Relaxed structures: SrBi2S4

The Sr and Bi atoms of SrBi2S4 were arranged in different patterns on the sites that they share. All patterns used one cell of 14 atoms with 6 of these sites, and the atoms and the lattice relaxed.

SrBi2S4 (R-3m), R-3m order with 40% unlike pairs, relaxed in r2SCAN+D3(BJ) (VASP):
{"group": "R-3m", "cell": {"a": 4.089, "c": 38.377}, "sites": [["Bi", "6c", 0, 0, 0.4282], ["S", "6c", 0, 0, 0.1308], ["S", "6c", 0, 0, 0.2872], ["Sr", "3a", 0, 0, 0]]}

SrBi2S4 (R-3m), R-3m order with 40% unlike pairs, relaxed in rev-vdW-DF2 (Quantum ESPRESSO):
{"group": "R-3m", "cell": {"a": 4.103, "c": 38.144}, "sites": [["Bi", "6c", 0, 0, 0.4287], ["S", "6c", 0, 0, 0.1322], ["S", "6c", 0, 0, 0.2873], ["Sr", "3a", 0, 0, 0]]}

SrBi2S4 (R3m), R3m order with 20% unlike pairs, relaxed in r2SCAN+D3(BJ) (VASP):
{"group": "R3m", "cell": {"a": 4.14, "c": 36.814}, "sites": [["Bi", "3a", 0, 0, 0.5654], ["Bi", "3a", 0, 0, 0.9993], ["S", "3a", 0, 0, 0.1389], ["S", "3a", 0, 0, 0.2906], ["S", "3a", 0, 0, 0.7086], ["S", "3a", 0, 0, 0.8632], ["Sr", "3a", 0, 0, 0.434]]}

SrBi2S4 (R3m), R3m order with 20% unlike pairs, relaxed in rev-vdW-DF2 (Quantum ESPRESSO):
{"group": "R3m", "cell": {"a": 4.149, "c": 36.764}, "sites": [["Bi", "3a", 0, 0, 0.5653], ["Bi", "3a", 0, 0, 0.9995], ["S", "3a", 0, 0, 0.1392], ["S", "3a", 0, 0, 0.2905], ["S", "3a", 0, 0, 0.7098], ["S", "3a", 0, 0, 0.8618], ["Sr", "3a", 0, 0, 0.4339]]}

SrBi2S4 (R-3m), R-3m order with 20% unlike pairs, relaxed in r2SCAN+D3(BJ) (VASP):
{"group": "R-3m", "cell": {"a": 4.141, "c": 73.627}, "sites": [["Bi", "3a", 0, 0, 0], ["Bi", "3b", 0, 0, 0.5], ["Bi", "6c", 0, 0, 0.2169], ["S", "6c", 0, 0, 0.0697], ["S", "6c", 0, 0, 0.1455], ["S", "6c", 0, 0, 0.3545], ["S", "6c", 0, 0, 0.432], ["Sr", "6c", 0, 0, 0.2826]]}

SrBi2S4 (R-3m), R-3m order with 20% unlike pairs, relaxed in rev-vdW-DF2 (Quantum ESPRESSO):
{"group": "R-3m", "cell": {"a": 4.153, "c": 73.528}, "sites": [["Bi", "3a", 0, 0, 0], ["Bi", "3b", 0, 0, 0.5], ["Bi", "6c", 0, 0, 0.2169], ["S", "6c", 0, 0, 0.0696], ["S", "6c", 0, 0, 0.1452], ["S", "6c", 0, 0, 0.3548], ["S", "6c", 0, 0, 0.4314], ["Sr", "6c", 0, 0, 0.2828]]}

SrBi2S4 (R3m), R3m order with 10% unlike pairs, relaxed in rev-vdW-DF2 (Quantum ESPRESSO):
{"group": "R3m", "cell": {"a": 4.12, "c": 74.23}, "sites": [["Bi", "3a", 0, 0, 0.2189], ["Bi", "3a", 0, 0, 0.5009], ["Bi", "3a", 0, 0, 0.7144], ["Bi", "3a", 0, 0, 0.7852], ["S", "3a", 0, 0, 0.0669], ["S", "3a", 0, 0, 0.1445], ["S", "3a", 0, 0, 0.3569], ["S", "3a", 0, 0, 0.4335], ["S", "3a", 0, 0, 0.5707], ["S", "3a", 0, 0, 0.6427], ["S", "3a", 0, 0, 0.8545], ["S", "3a", 0, 0, 0.9284], ["Sr", "3a", 0, 0, 0.284], ["Sr", "3a", 0, 0, 0.9986]]}
